Relaxed structures: TiPd2Au4

In TiPd2Au4, one Ti atom in 4 was replaced by Sc, Mo or W. All runs used one cell of 28 atoms, in which the atoms and the lattice relaxed.

TiPd2Au4 (C2/m), relaxed in r2SCAN+D3(BJ)-ATM:
{"group": "C2/m", "cell": {"a": 9.14, "b": 3.911, "c": 6.405, "beta": 97.58}, "sites": [["Au", "4i", 0.1423, 0, 0.4233], ["Au", "4i", 0.2139, 0.5, 0.1373], ["Pd", "4i", 0.065, 0.5, 0.7229], ["Ti", "2a", 0, 0, 0]]}

TiPd2Au4 (C2/m), relaxed in HSE06:
{"group": "C2/m", "cell": {"a": 9.243, "b": 3.876, "c": 6.436, "beta": 97.31}, "sites": [["Au", "4i", 0.143, 0, 0.4242], ["Au", "4i", 0.2149, 0.5, 0.1378], ["Pd", "4i", 0.0632, 0.5, 0.7259], ["Ti", "2a", 0, 0, 0]]}

Sc substituting for Ti in TiPd2Au4 (C2/m), 1 in 4, relaxed in r2SCAN:
{"group": "C2/m", "cell": {"a": 12.857, "b": 7.886, "c": 9.185, "beta": 97.58}, "sites": [["Au", "4i", 0.0683, 0.5, 0.7122], ["Au", "4i", 0.0684, 0, 0.7108], ["Au", "4i", 0.2111, 0, 0.1429], ["Au", "4i", 0.2141, 0.5, 0.1427], ["Au", "8j", 0.0694, 0.2533, 0.2153], ["Au", "8j", 0.2114, 0.2498, 0.6417], ["Pd", "4i", 0.1386, 0, 0.4329], ["Pd", "4i", 0.1394, 0.5, 0.4361], ["Pd", "8j", 0.14, 0.2558, 0.9335], ["Sc", "2a", 0, 0, 0], ["Ti", "2b", 0, 0.5, 0], ["Ti", "4h", 0, 0.2505, 0.5]]}

Sc substituting for Ti in TiPd2Au4 (C2/m), 1 in 4, relaxed in PBEsol:
{"group": "C2/m", "cell": {"a": 12.71, "b": 7.865, "c": 9.072, "beta": 97.57}, "sites": [["Au", "4i", 0.0683, 0.5, 0.7119], ["Au", "4i", 0.0684, 0, 0.7104], ["Au", "4i", 0.2116, 0, 0.1432], ["Au", "4i", 0.2139, 0.5, 0.1427], ["Au", "8j", 0.0694, 0.253, 0.215], ["Au", "8j", 0.2114, 0.2498, 0.6418], ["Pd", "4i", 0.1397, 0, 0.432], ["Pd", "4i", 0.1404, 0.5, 0.4349], ["Pd", "8j", 0.1408, 0.2549, 0.9326], ["Sc", "2a", 0, 0, 0], ["Ti", "2b", 0, 0.5, 0], ["Ti", "4h", 0, 0.2505, 0.5]]}

Sc substituting for Ti in TiPd2Au4 (C2/m), 1 in 4, relaxed in HSE06:
{"group": "C2/m", "cell": {"a": 12.879, "b": 7.802, "c": 9.266, "beta": 97.28}, "sites": [["Au", "4i", 0.0685, 0, 0.7118], ["Au", "4i", 0.0689, 0.5, 0.713], ["Au", "4i", 0.2111, 0, 0.1437], ["Au", "4i", 0.2151, 0.5, 0.1434], ["Au", "8j", 0.0697, 0.2537, 0.2164], ["Au", "8j", 0.2121, 0.25, 0.6422], ["Pd", "4i", 0.1372, 0, 0.4348], ["Pd", "4i", 0.1379, 0.5, 0.4373], ["Pd", "8j", 0.1389, 0.257, 0.935], ["Sc", "2a", 0, 0, 0], ["Ti", "2b", 0, 0.5, 0], ["Ti", "4h", 0, 0.2507, 0.5]]}

Mo substituting for Ti in TiPd2Au4 (C2/m), 1 in 4, relaxed in r2SCAN:
{"group": "C2/m", "cell": {"a": 12.811, "b": 7.856, "c": 9.168, "beta": 97.63}, "sites": [["Au", "4i", 0.0688, 0, 0.7155], ["Au", "4i", 0.0688, 0.5, 0.7143], ["Au", "4i", 0.2115, 0.5, 0.1436], ["Au", "4i", 0.2122, 0, 0.1425], ["Au", "8j", 0.0686, 0.2497, 0.2144], ["Au", "8j", 0.2116, 0.2505, 0.642], ["Mo", "2a", 0, 0, 0], ["Pd", "4i", 0.1378, 0, 0.438], ["Pd", "4i", 0.138, 0.5, 0.435], ["Pd", "8j", 0.1385, 0.251, 0.9366], ["Ti", "2b", 0, 0.5, 0], ["Ti", "4h", 0, 0.2504, 0.5]]}

Mo substituting for Ti in TiPd2Au4 (C2/m), 1 in 4, relaxed in PBEsol:
{"group": "C2/m", "cell": {"a": 12.675, "b": 7.83, "c": 9.059, "beta": 97.64}, "sites": [["Au", "4i", 0.0686, 0, 0.7147], ["Au", "4i", 0.0688, 0.5, 0.7139], ["Au", "4i", 0.2115, 0.5, 0.1434], ["Au", "4i", 0.2123, 0, 0.1427], ["Au", "8j", 0.0686, 0.2496, 0.214], ["Au", "8j", 0.2116, 0.2503, 0.6422], ["Mo", "2a", 0, 0, 0], ["Pd", "4i", 0.1389, 0.5, 0.434], ["Pd", "4i", 0.139, 0, 0.4366], ["Pd", "8j", 0.1393, 0.2503, 0.9355], ["Ti", "2b", 0, 0.5, 0], ["Ti", "4h", 0, 0.2502, 0.5]]}

Mo substituting for Ti in TiPd2Au4 (C2/m), 1 in 4, relaxed in HSE06:
{"group": "C2/m", "cell": {"a": 12.815, "b": 7.792, "c": 9.215, "beta": 97.3}, "sites": [["Au", "4i", 0.069, 0.5, 0.7149], ["Au", "4i", 0.0691, 0, 0.7169], ["Au", "4i", 0.2118, 0, 0.1425], ["Au", "4i", 0.2123, 0.5, 0.1443], ["Au", "8j", 0.0686, 0.2498, 0.2146], ["Au", "8j", 0.212, 0.2508, 0.6424], ["Mo", "2a", 0, 0, 0], ["Pd", "4i", 0.1364, 0, 0.4391], ["Pd", "4i", 0.1369, 0.5, 0.4359], ["Pd", "8j", 0.1375, 0.2517, 0.9376], ["Ti", "2b", 0, 0.5, 0], ["Ti", "4h", 0, 0.2506, 0.5]]}

W substituting for Ti in TiPd2Au4 (C2/m), 1 in 4, relaxed in r2SCAN:
{"group": "C2/m", "cell": {"a": 12.813, "b": 7.844, "c": 9.178, "beta": 97.65}, "sites": [["Au", "4i", 0.0688, 0, 0.7157], ["Au", "4i", 0.0692, 0.5, 0.7152], ["Au", "4i", 0.2107, 0.5, 0.1433], ["Au", "4i", 0.2122, 0, 0.1431], ["Au", "8j", 0.0684, 0.2493, 0.2145], ["Au", "8j", 0.2117, 0.2506, 0.6422], ["Pd", "4i", 0.1376, 0.5, 0.435], ["Pd", "4i", 0.1379, 0, 0.4389], ["Pd", "8j", 0.138, 0.2483, 0.9374], ["Ti", "2b", 0, 0.5, 0], ["Ti", "4h", 0, 0.2506, 0.5], ["W", "2a", 0, 0, 0]]}

W substituting for Ti in TiPd2Au4 (C2/m), 1 in 4, relaxed in PBEsol:
{"group": "C2/m", "cell": {"a": 12.677, "b": 7.824, "c": 9.067, "beta": 97.64}, "sites": [["Au", "4i", 0.0686, 0, 0.7148], ["Au", "4i", 0.069, 0.5, 0.7145], ["Au", "4i", 0.2108, 0.5, 0.1432], ["Au", "4i", 0.2123, 0, 0.1431], ["Au", "8j", 0.0684, 0.2494, 0.214], ["Au", "8j", 0.2117, 0.2504, 0.6423], ["Pd", "4i", 0.1387, 0.5, 0.4341], ["Pd", "4i", 0.1391, 0, 0.4374], ["Pd", "8j", 0.139, 0.2483, 0.936], ["Ti", "2b", 0, 0.5, 0], ["Ti", "4h", 0, 0.2505, 0.5], ["W", "2a", 0, 0, 0]]}

W substituting for Ti in TiPd2Au4 (C2/m), 1 in 4, relaxed in r2SCAN+D3(BJ)-ATM:
{"group": "C2/m", "cell": {"a": 12.781, "b": 7.823, "c": 9.152, "beta": 97.63}, "sites": [["Au", "4i", 0.0688, 0, 0.7156], ["Au", "4i", 0.0691, 0.5, 0.715], ["Au", "4i", 0.2108, 0.5, 0.1434], ["Au", "4i", 0.2123, 0, 0.1432], ["Au", "8j", 0.0685, 0.2494, 0.2145], ["Au", "8j", 0.2117, 0.2505, 0.6422], ["Pd", "4i", 0.1378, 0.5, 0.4349], ["Pd", "4i", 0.1381, 0, 0.4386], ["Pd", "8j", 0.1382, 0.2485, 0.9372], ["Ti", "2b", 0, 0.5, 0], ["Ti", "4h", 0, 0.2506, 0.5], ["W", "2a", 0, 0, 0]]}

W substituting for Ti in TiPd2Au4 (C2/m), 1 in 4, relaxed in HSE06:
{"group": "C2/m", "cell": {"a": 12.825, "b": 7.778, "c": 9.226, "beta": 97.36}, "sites": [["Au", "4i", 0.0691, 0, 0.7169], ["Au", "4i", 0.0694, 0.5, 0.7158], ["Au", "4i", 0.2114, 0.5, 0.144], ["Au", "4i", 0.2119, 0, 0.1433], ["Au", "8j", 0.0684, 0.2494, 0.2147], ["Au", "8j", 0.2121, 0.2507, 0.6426], ["Pd", "4i", 0.1365, 0.5, 0.4361], ["Pd", "4i", 0.1365, 0, 0.4397], ["Pd", "8j", 0.1372, 0.2488, 0.9383], ["Ti", "2b", 0, 0.5, 0], ["Ti", "4h", 0, 0.2508, 0.5], ["W", "2a", 0, 0, 0]]}
